Relaxed structures from a DFT study of Al(N(CH3)2)2I adsorbed on Al-terminated θ-CuAl2(001)

They can include metastable forms and reference structures, such as a clean host or a free molecule. Learned potentials proposed many of the starting structures, and made any amorphous part.

A slab (Al65C4Cu24H12IN2), relaxed in rev-vdW-DF2 with the first 48 atoms held:
108
Lattice="12.0884 0 0 0 12.0884 0 0 0 25" pbc="T T F"
Al 3.979 0.957 6
Al 10.023 0.957 6
Al 0.957 2.065 6
Al 7.001 2.065 6
Al 5.088 3.979 6
Al 11.132 3.979 6
Al 2.065 5.088 6
Al 8.11 5.088 6
Al 3.979 7.001 6
Al 10.023 7.001 6
Al 0.957 8.11 6
Al 7.001 8.11 6
Al 5.088 10.023 6
Al 11.132 10.023 6
Al 2.065 11.132 6
Al 8.11 11.132 6
Cu 0 0 7.218
Cu 6.044 0 7.218
Cu 3.022 3.022 7.218
Cu 9.066 3.022 7.218
Cu 0 6.044 7.218
Cu 6.044 6.044 7.218
Cu 3.022 9.066 7.218
Cu 9.066 9.066 7.218
Al 2.065 0.957 8.435
Al 8.11 0.957 8.435
Al 5.088 2.065 8.435
Al 11.132 2.065 8.435
Al 0.957 3.979 8.435
Al 7.001 3.979 8.435
Al 3.979 5.088 8.435
Al 10.023 5.088 8.435
Al 2.065 7.001 8.435
Al 8.11 7.001 8.435
Al 5.088 8.11 8.435
Al 11.132 8.11 8.435
Al 0.957 10.023 8.435
Al 7.001 10.023 8.435
Al 3.979 11.132 8.435
Al 10.023 11.132 8.435
Cu 0 0 9.653
Cu 6.044 0 9.653
Cu 3.022 3.022 9.653
Cu 9.066 3.022 9.653
Cu 0 6.044 9.653
Cu 6.044 6.044 9.653
Cu 3.022 9.066 9.653
Cu 9.066 9.066 9.653
Al 3.929 0.926 10.816
Al 10.015 0.931 10.817
Al 0.959 2.064 10.797
Al 6.99 2.08 10.81
Al 5.099 3.977 10.811
Al 11.15 3.974 10.797
Al 2.092 5.115 10.782
Al 8.13 5.11 10.808
Al 3.972 7.012 10.812
Al 10.019 7.009 10.834
Al 6.979 8.143 10.808
Al 0.939 8.151 10.797
Al 5.072 10.037 10.841
Al 11.147 10.033 10.812
Al 8.114 11.143 10.811
Al 2.041 11.121 10.896
Cu 6.034 0.018 12.116
Cu 3.022 3.026 12.118
Cu 9.053 3.023 12.116
Cu 6.048 6.067 12.11
Cu 12.071 6.084 12.107
Cu 2.997 9.098 12.138
Cu 9.055 9.068 12.116
Cu 0.047 0.001 12.21
Al 5.165 2.148 13.036
Al 11.143 2.164 13.028
Al 2.104 6.959 13.04
Al 11.226 8.248 13.045
Al 8.148 0.914 13.101
Al 0.932 4.05 13.057
Al 6.997 4.004 13.12
Al 3.971 5.13 13.097
Al 9.993 5.115 13.101
Al 8.14 6.972 13.096
Al 5.124 8.165 13.09
Al 6.974 10.027 13.119
Al 9.998 11.138 13.102
Al 3.904 11.286 13.077
Al 1.761 1.359 13.41
Al 1.023 10.058 13.398
N 1.921 1.322 15.42
H 3.072 8.838 15.404
N 1.427 10.208 15.393
Al 2.762 11.635 15.41
H 3.897 2.155 15.469
H 2.575 3.343 15.644
H 1.458 8.086 15.618
H 11.923 0.982 15.725
H 11.618 11.131 15.739
C 2.903 2.324 15.915
C 2.085 8.962 15.873
C 0.665 1.538 16.179
H 0.397 2.607 16.16
H 11.699 9.41 16.159
C 0.175 10.358 16.177
H 3.007 2.248 17.008
H 2.22 8.996 16.966
H 0.786 1.223 17.23
H 0.396 10.616 17.227
I 4.147 11.43 17.559

A slab (Al65C4Cu24H12IN2), relaxed in rev-vdW-DF2 with the first 48 atoms held:
108
Lattice="12.0884 0 0 0 12.0884 0 0 0 25" pbc="T T F"
Al 3.979 0.957 6
Al 10.023 0.957 6
Al 0.957 2.065 6
Al 7.001 2.065 6
Al 5.088 3.979 6
Al 11.132 3.979 6
Al 2.065 5.088 6
Al 8.11 5.088 6
Al 3.979 7.001 6
Al 10.023 7.001 6
Al 0.957 8.11 6
Al 7.001 8.11 6
Al 5.088 10.023 6
Al 11.132 10.023 6
Al 2.065 11.132 6
Al 8.11 11.132 6
Cu 0 0 7.218
Cu 6.044 0 7.218
Cu 3.022 3.022 7.218
Cu 9.066 3.022 7.218
Cu 0 6.044 7.218
Cu 6.044 6.044 7.218
Cu 3.022 9.066 7.218
Cu 9.066 9.066 7.218
Al 2.065 0.957 8.435
Al 8.11 0.957 8.435
Al 5.088 2.065 8.435
Al 11.132 2.065 8.435
Al 0.957 3.979 8.435
Al 7.001 3.979 8.435
Al 3.979 5.088 8.435
Al 10.023 5.088 8.435
Al 2.065 7.001 8.435
Al 8.11 7.001 8.435
Al 5.088 8.11 8.435
Al 11.132 8.11 8.435
Al 0.957 10.023 8.435
Al 7.001 10.023 8.435
Al 3.979 11.132 8.435
Al 10.023 11.132 8.435
Cu 0 0 9.653
Cu 6.044 0 9.653
Cu 3.022 3.022 9.653
Cu 9.066 3.022 9.653
Cu 0 6.044 9.653
Cu 6.044 6.044 9.653
Cu 3.022 9.066 9.653
Cu 9.066 9.066 9.653
Al 3.96 0.951 10.798
Al 10.01 0.956 10.811
Al 0.93 2.094 10.782
Al 6.981 2.088 10.808
Al 5.091 3.987 10.834
Al 11.138 3.991 10.812
Al 2.084 5.129 10.797
Al 8.132 5.121 10.808
Al 3.963 7.01 10.812
Al 10.04 7.015 10.842
Al 6.996 8.122 10.81
Al 5.095 9.998 10.817
Al 11.181 9.992 10.818
Al 2.062 11.13 10.797
Al 8.12 11.146 10.81
Al 0.981 8.098 10.896
Cu 6.056 0.001 12.116
Cu 12.087 0.004 12.118
Cu 9.063 3.046 12.11
Cu 3.04 3.061 12.107
Cu 6.056 6.046 12.116
Cu 0.027 6.076 12.139
Cu 9.077 9.084 12.116
Cu 2.974 9.069 12.21
Al 0.919 3.937 13.041
Al 3.887 5.224 13.044
Al 3.967 11.23 13.03
Al 9.942 11.216 13.032
Al 2.088 1.029 13.058
Al 8.111 0.985 13.121
Al 5.119 2.094 13.101
Al 11.139 2.108 13.096
Al 6.971 3.951 13.096
Al 9.988 5.143 13.091
Al 8.137 7.004 13.119
Al 5.114 8.117 13.1
Al 11.205 8.26 13.08
Al 6.963 9.982 13.101
Al 2.003 7.037 13.394
Al 1.26 10.429 13.413
H 12.071 5.801 15.416
N 1.61 7.192 15.39
Al 0.262 8.607 15.411
N 1.086 10.391 15.421
H 11.184 11.192 15.458
H 0.397 0.314 15.631
H 1.608 5.072 15.625
H 3.495 8.143 15.722
H 3.175 10.083 15.745
C 0.97 5.941 15.879
C 0.085 11.379 15.906
H 3.443 6.422 16.146
C 2.865 7.362 16.165
C 2.332 10.626 16.19
H 2.584 11.7 16.172
H 0.84 5.977 16.973
H 12.066 11.307 17
H 2.647 7.619 17.216
H 2.206 10.312 17.24
I 10.977 8.388 17.567

A slab (Al65C4Cu24H12IN2), relaxed in rev-vdW-DF2 with the first 48 atoms held:
108
Lattice="12.0884 0 0 0 12.0884 0 0 0 25" pbc="T T F"
Al 3.979 0.957 6
Al 10.023 0.957 6
Al 0.957 2.065 6
Al 7.001 2.065 6
Al 5.088 3.979 6
Al 11.132 3.979 6
Al 2.065 5.088 6
Al 8.11 5.088 6
Al 3.979 7.001 6
Al 10.023 7.001 6
Al 0.957 8.11 6
Al 7.001 8.11 6
Al 5.088 10.023 6
Al 11.132 10.023 6
Al 2.065 11.132 6
Al 8.11 11.132 6
Cu 0 0 7.218
Cu 6.044 0 7.218
Cu 3.022 3.022 7.218
Cu 9.066 3.022 7.218
Cu 0 6.044 7.218
Cu 6.044 6.044 7.218
Cu 3.022 9.066 7.218
Cu 9.066 9.066 7.218
Al 2.065 0.957 8.435
Al 8.11 0.957 8.435
Al 5.088 2.065 8.435
Al 11.132 2.065 8.435
Al 0.957 3.979 8.435
Al 7.001 3.979 8.435
Al 3.979 5.088 8.435
Al 10.023 5.088 8.435
Al 2.065 7.001 8.435
Al 8.11 7.001 8.435
Al 5.088 8.11 8.435
Al 11.132 8.11 8.435
Al 0.957 10.023 8.435
Al 7.001 10.023 8.435
Al 3.979 11.132 8.435
Al 10.023 11.132 8.435
Cu 0 0 9.653
Cu 6.044 0 9.653
Cu 3.022 3.022 9.653
Cu 9.066 3.022 9.653
Cu 0 6.044 9.653
Cu 6.044 6.044 9.653
Cu 3.022 9.066 9.653
Cu 9.066 9.066 9.653
Al 10.002 0.962 10.833
Al 0.984 2.063 10.826
Al 6.997 2.051 10.778
Al 5.115 3.934 10.758
Al 11.166 3.962 10.756
Al 2.052 5.062 10.84
Al 8.131 5.083 10.837
Al 3.961 6.978 10.786
Al 10.03 6.987 10.825
Al 0.946 8.121 10.814
Al 6.987 8.129 10.811
Al 5.085 10.033 10.835
Al 11.142 10.019 10.823
Al 2.074 11.176 10.774
Al 8.099 11.152 10.815
Al 3.965 0.997 10.879
Cu 12.033 0.021 12.111
Cu 3.024 3.023 12.131
Cu 9.079 3.014 12.136
Cu 6.091 6.02 12.113
Cu 3.025 9.077 12.118
Cu 9.073 9.07 12.126
Cu 5.966 0.037 12.179
Cu 0.046 6.005 12.174
Al 11.326 2.305 12.985
Al 6.838 3.762 12.996
Al 4.005 5.122 12.998
Al 3.766 11.261 12.995
Al 8.052 0.967 13.14
Al 10.031 5.098 13.1
Al 2.145 6.984 13.057
Al 8.178 6.96 13.094
Al 5.127 8.113 13.09
Al 11.203 8.162 13.09
Al 6.965 10.001 13.102
Al 0.951 10.061 13.115
Al 9.921 11.201 13.092
Al 1.806 1.043 13.34
Al 4.867 2.009 13.488
Al 1.234 4.126 13.505
N 4.396 2.041 15.468
N 1.543 3.977 15.511
Al 2.394 2.156 15.554
H 4.959 4.096 15.675
H 3.241 5.26 15.723
H 4.247 12.007 15.716
H 5.91 0.573 15.825
H 11.722 3.042 15.797
H 11.712 4.828 15.912
C 4.853 0.76 16.086
H 6.202 2.937 16.186
C 5.116 3.132 16.179
C 0.197 3.915 16.156
C 2.274 5.068 16.202
H 1.694 6.007 16.16
H 4.752 0.801 17.181
H 4.765 3.203 17.224
H 0.298 3.835 17.249
H 2.434 4.806 17.263
I 1.843 1.301 17.933

A slab (Al65C4Cu24H12IN2), relaxed in rev-vdW-DF2 with the first 48 atoms held:
108
Lattice="12.0884 0 0 0 12.0884 0 0 0 25" pbc="T T F"
Al 3.979 0.957 6
Al 10.023 0.957 6
Al 0.957 2.065 6
Al 7.001 2.065 6
Al 5.088 3.979 6
Al 11.132 3.979 6
Al 2.065 5.088 6
Al 8.11 5.088 6
Al 3.979 7.001 6
Al 10.023 7.001 6
Al 0.957 8.11 6
Al 7.001 8.11 6
Al 5.088 10.023 6
Al 11.132 10.023 6
Al 2.065 11.132 6
Al 8.11 11.132 6
Cu 0 0 7.218
Cu 6.044 0 7.218
Cu 3.022 3.022 7.218
Cu 9.066 3.022 7.218
Cu 0 6.044 7.218
Cu 6.044 6.044 7.218
Cu 3.022 9.066 7.218
Cu 9.066 9.066 7.218
Al 2.065 0.957 8.435
Al 8.11 0.957 8.435
Al 5.088 2.065 8.435
Al 11.132 2.065 8.435
Al 0.957 3.979 8.435
Al 7.001 3.979 8.435
Al 3.979 5.088 8.435
Al 10.023 5.088 8.435
Al 2.065 7.001 8.435
Al 8.11 7.001 8.435
Al 5.088 8.11 8.435
Al 11.132 8.11 8.435
Al 0.957 10.023 8.435
Al 7.001 10.023 8.435
Al 3.979 11.132 8.435
Al 10.023 11.132 8.435
Cu 0 0 9.653
Cu 6.044 0 9.653
Cu 3.022 3.022 9.653
Cu 9.066 3.022 9.653
Cu 0 6.044 9.653
Cu 6.044 6.044 9.653
Cu 3.022 9.066 9.653
Cu 9.066 9.066 9.653
Al 3.999 0.98 10.843
Al 9.988 0.969 10.816
Al 0.945 2.094 10.799
Al 6.951 2.115 10.767
Al 11.144 3.978 10.802
Al 2.103 5.078 10.787
Al 8.087 5.067 10.844
Al 3.988 6.964 10.787
Al 10.013 6.981 10.784
Al 0.953 8.114 10.84
Al 6.972 8.121 10.799
Al 5.089 10.011 10.802
Al 11.135 10.02 10.831
Al 2.086 11.142 10.784
Al 8.097 11.166 10.816
Al 5.071 3.995 10.925
Cu 5.995 0.022 12.131
Cu 12.037 0.008 12.124
Cu 9.044 3.071 12.13
Cu 0.059 6.06 12.123
Cu 3.006 9.008 12.122
Cu 9.059 9.118 12.124
Cu 3.066 2.994 12.154
Cu 6.073 5.999 12.154
Al 2.077 0.864 13.006
Al 2.301 6.765 13.028
Al 8.203 6.989 13.005
Al 7.973 1.092 13.125
Al 11.172 2.141 13.078
Al 0.981 3.972 13.105
Al 10.06 5.142 13.074
Al 5.093 8.084 13.106
Al 11.149 8.144 13.099
Al 0.923 10.007 13.099
Al 6.924 9.981 13.077
Al 3.922 11.096 13.073
Al 9.855 11.3 13.069
Al 5.036 1.975 13.419
Al 7.087 4.023 13.417
Al 4.189 4.877 13.501
N 4.8 1.903 15.44
N 7.163 4.258 15.438
H 2.744 2.482 15.512
H 6.588 6.314 15.515
Al 5.239 3.826 15.644
H 3.04 0.724 15.701
H 6.668 0.901 15.695
H 8.153 2.385 15.691
H 8.347 6.016 15.695
C 3.416 1.73 15.956
H 9.175 3.811 15.981
C 7.341 5.64 15.955
H 5.236 11.978 15.984
C 5.653 0.902 16.12
C 8.159 3.399 16.118
H 7.223 5.66 17.05
H 3.395 1.854 17.051
H 5.716 1.114 17.201
H 7.948 3.336 17.199
I 4.682 4.386 18.098

A slab (Al65C4Cu24H12IN2), relaxed in rev-vdW-DF2 with the first 48 atoms held:
108
Lattice="12.0884 0 0 0 12.0884 0 0 0 25" pbc="T T F"
Al 3.979 0.957 6
Al 10.023 0.957 6
Al 0.957 2.065 6
Al 7.001 2.065 6
Al 5.088 3.979 6
Al 11.132 3.979 6
Al 2.065 5.088 6
Al 8.11 5.088 6
Al 3.979 7.001 6
Al 10.023 7.001 6
Al 0.957 8.11 6
Al 7.001 8.11 6
Al 5.088 10.023 6
Al 11.132 10.023 6
Al 2.065 11.132 6
Al 8.11 11.132 6
Cu 0 0 7.218
Cu 6.044 0 7.218
Cu 3.022 3.022 7.218
Cu 9.066 3.022 7.218
Cu 0 6.044 7.218
Cu 6.044 6.044 7.218
Cu 3.022 9.066 7.218
Cu 9.066 9.066 7.218
Al 2.065 0.957 8.435
Al 8.11 0.957 8.435
Al 5.088 2.065 8.435
Al 11.132 2.065 8.435
Al 0.957 3.979 8.435
Al 7.001 3.979 8.435
Al 3.979 5.088 8.435
Al 10.023 5.088 8.435
Al 2.065 7.001 8.435
Al 8.11 7.001 8.435
Al 5.088 8.11 8.435
Al 11.132 8.11 8.435
Al 0.957 10.023 8.435
Al 7.001 10.023 8.435
Al 3.979 11.132 8.435
Al 10.023 11.132 8.435
Cu 0 0 9.653
Cu 6.044 0 9.653
Cu 3.022 3.022 9.653
Cu 9.066 3.022 9.653
Cu 0 6.044 9.653
Cu 6.044 6.044 9.653
Cu 3.022 9.066 9.653
Cu 9.066 9.066 9.653
Al 9.984 0.911 10.761
Al 3.962 0.969 10.829
Al 0.955 2.072 10.819
Al 6.96 2.133 10.764
Al 5.081 4.02 10.832
Al 11.155 3.956 10.786
Al 2.076 5.107 10.815
Al 8.124 5.123 10.764
Al 3.977 7.001 10.824
Al 9.995 7.023 10.843
Al 0.928 8.141 10.777
Al 5.139 9.996 10.756
Al 2.088 11.148 10.795
Al 7.063 8.101 10.887
Al 11.102 10.016 10.855
Al 8.074 11.079 10.89
Cu 6.02 0.108 12.106
Cu 3.012 3.042 12.141
Cu 9.076 3.03 12.06
Cu 12.078 6.036 12.108
Cu 3.028 9.068 12.087
Cu 0.032 12.084 12.112
Cu 6.042 6.096 12.154
Cu 8.979 9.089 12.436
Al 8.15 0.998 12.975
Al 9.96 5.111 12.98
Al 5.207 8.289 12.979
Al 2.126 0.911 13.099
Al 11.118 2.049 13.091
Al 5.172 2.243 13.073
Al 0.879 3.919 13.084
Al 7.085 4.057 13.129
Al 3.896 5.174 13.102
Al 2.035 7.032 13.113
Al 11.239 8.148 13.079
Al 0.981 10.011 13.09
Al 3.975 11.136 13.075
Al 10.034 11.279 13.095
Al 8.07 6.882 13.362
Al 6.838 10.341 13.39
Al 8.712 9.156 14.966
N 8.203 7.301 15.37
N 7.245 10.419 15.384
H 10.285 6.806 15.53
H 8.616 12.06 15.532
H 6.079 7.268 15.575
H 5.556 9.15 15.72
H 6.896 0.387 15.812
H 9.16 5.485 15.949
C 9.326 6.575 16.017
C 7.678 11.71 15.978
H 6.909 5.802 16.124
C 6.973 6.904 16.095
C 6.07 9.996 16.186
H 5.348 10.829 16.245
I 10.658 9.874 16.533
H 9.406 6.865 17.078
H 6.977 7.278 17.133
H 7.838 11.595 17.063
H 6.372 9.728 17.214
